Relaxed crystal structures

NiVO3 (R3c), relaxed in r2SCAN:
{"group": "R3c", "cell": {"a": 4.941, "c": 13.656}, "sites": [["V", "6a", 0, 0, 0], ["Ni", "6a", 0, 0, 0.2975], ["O", "18b", 0.0358, 0.343, 0.0659]]}

NiVOSeBr (Pmmn), relaxed in r2SCAN:
{"group": "Pmmn", "origin": 1, "cell": {"a": 3.736, "b": 3.502, "c": 14.541}, "sites": [["V", "2b", 0, 0.5, 0.062], ["O", "2a", 0, 0, 0.979], ["Br", "2a", 0, 0, 0.1882], ["Ni", "2b", 0, 0.5, 0.4963], ["Se", "2a", 0, 0, 0.6026]]}

NiVTeBr2 (P-3m1), relaxed in r2SCAN:
{"group": "P-3m1", "cell": {"a": 3.804, "c": 20.301}, "sites": [["Ni", "2d", "1/3", "2/3", 0.0339], ["Te", "2d", "2/3", "1/3", 0.0903], ["Br", "2d", "1/3", "2/3", 0.2677], ["V", "2c", 0, 0, 0.3407], ["Br", "2d", "2/3", "1/3", 0.4138]]}

Ni2V2TeSeBr4 (P3m1), relaxed in r2SCAN:
{"group": "P3m1", "cell": {"a": 3.777, "c": 19.965}, "sites": [["Ni", "1b", "1/3", "2/3", 0.0366], ["Se", "1c", "2/3", "1/3", 0.0798], ["Br", "1b", "1/3", "2/3", 0.2551], ["V", "1a", 0, 0, 0.3297], ["Br", "1c", "2/3", "1/3", 0.4048], ["Br", "1b", "1/3", "2/3", 0.581], ["V", "1a", 0, 0, 0.6556], ["Br", "1c", "2/3", "1/3", 0.7307], ["Te", "1b", "1/3", "2/3", 0.9089], ["Ni", "1c", "2/3", "1/3", 0.9649]]}
